Relaxed structures: MgS/In0.125Ga0.875As0.75P0.25 on Ge(110)

Each layer is strained to the substrate's lattice, and an alloy is one quasirandom cell.

A superlattice of the two layers (As24Ga28In4Mg32P8S32), relaxed in r2SCAN:
128
Lattice="7.9903 0 0 0 11.3 0 0 0 31.9334" pbc="T T T"
S 2.001 9.768 0.924
S 2.008 4.12 1.032
S 5.987 4.127 0.952
Mg 0.004 5.548 1.015
Mg 3.996 5.542 1.044
S 5.994 9.783 0.961
Mg 0.003 11.204 1.045
Mg 3.997 11.205 1.008
Mg 1.997 8.342 2.945
S 3.998 1.275 3.026
Mg 1.998 2.667 3.006
Mg 5.995 2.678 2.956
S 0.002 6.937 3.021
S 3.996 6.947 3.032
Mg 5.996 8.337 2.96
S 0 1.275 3.059
S 1.999 4.11 4.978
S 5.992 4.104 4.953
Mg -0.001 5.516 4.999
Mg 3.997 5.518 5.004
S 1.999 9.749 4.955
S 5.993 9.748 4.962
Mg 3.997 11.158 5.004
Mg 7.989 11.154 5.023
S 3.996 1.283 6.987
S 7.989 1.286 6.996
Mg 1.998 2.693 6.965
Mg 5.992 2.698 6.959
S -0.001 6.935 6.986
S 3.996 6.934 6.992
Mg 1.998 8.343 6.959
Mg 5.992 8.341 6.96
S 1.998 4.114 8.946
S 5.991 9.755 8.949
S 5.991 4.109 8.956
Mg 3.995 5.521 8.983
Mg 7.989 5.52 8.977
S 1.998 9.754 8.955
Mg 3.995 11.166 8.977
Mg 7.989 11.163 8.978
Mg 1.998 2.682 10.916
Mg 5.99 2.689 10.945
Mg 1.998 8.334 10.945
Mg 5.99 8.334 10.933
S 3.995 1.276 10.975
S 7.988 1.281 10.965
S 3.995 6.923 10.987
S 7.988 6.925 10.978
S 1.996 4.093 12.887
S 5.989 4.091 12.939
S 1.996 9.757 12.924
S 5.991 9.77 12.896
Mg 3.992 5.496 12.983
Mg 7.989 5.492 12.965
Mg 0 11.156 12.95
Mg 3.991 11.159 12.971
Mg 1.996 2.712 14.898
S 7.978 6.959 14.942
Mg 1.992 8.382 14.943
Mg 5.992 8.371 14.886
S 3.994 1.279 14.988
S 7.986 1.272 14.959
Mg 5.989 2.72 14.966
S 4 6.975 14.957
As 2.012 4.462 16.781
As 5.979 9.9 16.939
Ga 4.019 0.015 17.022
Ga 7.957 0 16.99
As 5.967 4.376 16.962
Ga 4.002 5.802 17.045
Ga 7.973 5.756 17.014
As 2.002 9.956 16.994
As 7.883 1.568 18.823
In 2.021 3.005 18.905
As 4.096 1.475 18.966
Ga 5.968 3.045 19.006
P 4 7.199 18.964
As 7.983 7.23 18.972
Ga 2.06 8.591 19.03
Ga 5.929 8.597 19.006
In 7.984 0.054 20.918
Ga 4.049 5.81 20.92
Ga 4.009 0.042 20.958
P 5.983 4.396 20.965
As 2.002 4.466 21.028
Ga 7.93 5.779 20.953
P 2.098 9.943 20.969
P 5.897 9.926 20.966
As 4.004 1.548 22.916
Ga 5.971 3.029 22.924
As 4.015 7.214 22.935
As 7.972 7.242 22.915
Ga 2.019 8.622 22.925
Ga 5.976 8.632 22.923
As 7.986 1.631 22.992
Ga 2.024 2.999 22.964
Ga 4.018 0.133 24.918
Ga 7.968 0.128 24.92
As 2.014 4.493 24.888
Ga 7.971 5.843 24.922
As 5.986 9.996 24.946
As 5.97 4.418 24.96
Ga 4.01 5.873 24.97
As 2.005 10.023 24.958
As 7.887 1.541 26.874
P 4.004 7.2 26.937
As 7.986 7.22 26.95
As 4.096 1.458 26.957
In 2.016 2.98 26.983
Ga 5.974 3.015 26.983
Ga 2.059 8.585 26.979
Ga 5.936 8.59 26.982
P 5.985 4.415 28.925
Ga 4.058 5.844 28.898
Ga 7.928 5.809 28.949
P 2.103 9.945 28.933
In 7.982 0.049 28.97
Ga 4.015 0.051 28.95
P 5.896 9.919 28.961
As 2.007 4.502 29.073
Ga 5.979 2.94 30.795
Ga 2.028 8.51 30.799
As 4.011 1.506 30.92
Ga 2.021 2.908 30.903
Ga 5.973 8.532 30.851
As 7.982 1.598 31.048
As 4.015 7.131 30.96
As 7.98 7.184 30.951
